Relaxed crystal structures

Eu2AsSe (P4/mmm), relaxed in r2SCAN+rVV10:
{"group": "P4/mmm", "cell": {"a": 4.27, "c": 6.036}, "sites": [["Eu", "1a", 0, 0, 0], ["Eu", "1d", 0.5, 0.5, 0.5], ["As", "1b", 0, 0, 0.5], ["Se", "1c", 0.5, 0.5, 0]]}

SrLaAsSe (P4/mmm), relaxed in r2SCAN+rVV10:
{"group": "P4/mmm", "cell": {"a": 4.374, "c": 6.235}, "sites": [["Sr", "1a", 0, 0, 0], ["La", "1d", 0.5, 0.5, 0.5], ["As", "1b", 0, 0, 0.5], ["Se", "1c", 0.5, 0.5, 0]]}

KLaAsCl (P4/mmm), relaxed in r2SCAN+rVV10:
{"group": "P4/mmm", "cell": {"a": 4.312, "c": 6.351}, "sites": [["K", "1a", 0, 0, 0], ["La", "1d", 0.5, 0.5, 0.5], ["As", "1b", 0, 0, 0.5], ["Cl", "1c", 0.5, 0.5, 0]]}

KScAsF (P4/mmm), relaxed in r2SCAN+rVV10:
{"group": "P4/mmm", "cell": {"a": 3.722, "c": 6.217}, "sites": [["K", "1a", 0, 0, 0], ["Sc", "1d", 0.5, 0.5, 0.5], ["As", "1b", 0, 0, 0.5], ["F", "1c", 0.5, 0.5, 0]]}

NaZrAsCl (P4/mmm), relaxed in r2SCAN+rVV10:
{"group": "P4/mmm", "cell": {"a": 3.807, "c": 5.684}, "sites": [["Na", "1a", 0, 0, 0], ["Zr", "1d", 0.5, 0.5, 0.5], ["As", "1b", 0, 0, 0.5], ["Cl", "1c", 0.5, 0.5, 0]]}

KRhAsF (P4/mmm), relaxed in r2SCAN:
{"group": "P4/mmm", "cell": {"a": 3.444, "c": 7.494}, "sites": [["K", "1a", 0, 0, 0], ["Rh", "1d", 0.5, 0.5, 0.5], ["As", "1b", 0, 0, 0.5], ["F", "1c", 0.5, 0.5, 0]]}

KRhAsF (P4/mmm), relaxed in r2SCAN+rVV10:
{"group": "P4/mmm", "cell": {"a": 3.436, "c": 7.031}, "sites": [["K", "1a", 0, 0, 0], ["Rh", "1d", 0.5, 0.5, 0.5], ["As", "1b", 0, 0, 0.5], ["F", "1c", 0.5, 0.5, 0]]}

LaEuAsSe (P4/mmm), relaxed in r2SCAN+rVV10:
{"group": "P4/mmm", "cell": {"a": 4.324, "c": 6.132}, "sites": [["Eu", "1a", 0, 0, 0], ["La", "1d", 0.5, 0.5, 0.5], ["As", "1b", 0, 0, 0.5], ["Se", "1c", 0.5, 0.5, 0]]}
